Relaxed point defects in Cu2MoO4 (P-1)

Each is one defect in a periodic cell, named by the atoms that it adds and removes. Nearby atoms may have rearranged, and its site needn't be the most stable one. Unless it was free, the lattice is the bulk crystal's, which may come from another functional.

One interstitial O atom (Cu24Mo12O49, charge -2), loosely relaxed in r2SCAN:
85
Lattice="-6.2577 7.8759 -0.0173 -4.7323 -5.0238 -7.5256 -6.5616 -2.8633 7.5132" pbc="T T T"
Mo -7.033 -2.816 -5.8
O -9.402 0.535 -5.757
O -8.884 3.116 -5.273
O -7.997 -1.743 -4.859
Cu -10.557 3.685 -4.941
O -5.962 -3.567 -4.462
Cu -9.848 -0.713 -4.497
Cu -11.415 1.347 -3.822
Cu -5.51 1.453 -3.713
Cu -7.12 3.55 -3.092
Cu -6.668 -4.49 -2.978
O -10.463 -1.602 -2.975
O -4.667 -1.427 -3.026
O -8.777 4.661 -2.667
O -10.06 1.426 -2.591
Cu -12.193 -1.096 -2.539
Cu -6.357 -0.893 -2.542
O -8.263 -3.317 -2.426
O -4.175 1.54 -2.449
O -13.962 -0.74 -2.213
O -8.116 -0.531 -2.184
O -2.256 -0.466 -2.207
O -13.219 1.845 -2.013
O -7.421 2.133 -1.961
Mo -3.515 -2.139 -1.731
Mo -9.339 -2.23 -1.614
Mo -14.6 0.937 -1.372
Mo -8.755 1.107 -1.442
Mo -2.842 1.131 -1.348
O -4.777 -3.206 -1.053
O -5.245 4.529 -0.985
O -10.576 -3.28 -0.859
Cu -6.393 -2.614 -0.37
O -15.814 -0.598 -0.405
O -9.935 -0.445 -0.428
O -4.113 -0.408 -0.398
Cu -6.869 5.225 -0.404
Cu -12.287 -2.841 -0.328
O -14.068 -2.444 -0.104
Cu -11.743 -0.147 -0.084
O -9.429 2.299 -0.052
O -8.647 5.667 -0.091
O -8.927 -5.805 -0.009
O -8.15 -2.137 0.019
Cu -5.871 0.101 -0.023
Cu -6.279 7.808 -0.019
O -3.493 2.287 0.108
O -6.707 -4.618 0.243
Cu -11.226 2.676 0.169
O -13.496 0.204 0.298
Cu -5.237 2.87 0.34
O -1.781 0.473 0.401
O -7.646 0.592 0.354
Cu -10.634 -5.266 0.453
O -6.948 3.359 0.89
O -12.294 -4.651 1.011
Mo -14.685 -1.131 1.37
Mo -3.082 -1.067 1.377
Mo -8.868 -0.93 1.38
Mo -8.217 2.309 1.591
Mo -13.85 2.764 1.757
O -10.184 -1.969 1.905
O -4.454 -2.027 1.88
O -9.547 0.695 2.089
O -9.256 -4.695 2.228
O -3.645 0.565 2.209
Cu -11.343 1.069 2.326
O -9.313 3.405 2.379
O -13.348 -1.534 2.488
O -7.566 -1.162 2.544
Cu -5.402 1.051 2.544
O -8.035 6.359 2.47
O -6.837 -3.748 2.674
Cu -11.104 3.997 2.677
O -13.072 1.462 2.831
Cu -10.627 -3.399 2.963
O -7.123 1.639 2.952
Cu -6.18 -1.348 3.725
Cu -7.713 0.698 4.477
O -11.596 3.441 4.59
O -9.536 1.562 4.833
Cu -7.054 -3.769 4.901
O -4.895 -1.563 4.986
O -8.069 -0.691 5.668
Mo -10.456 2.669 5.801
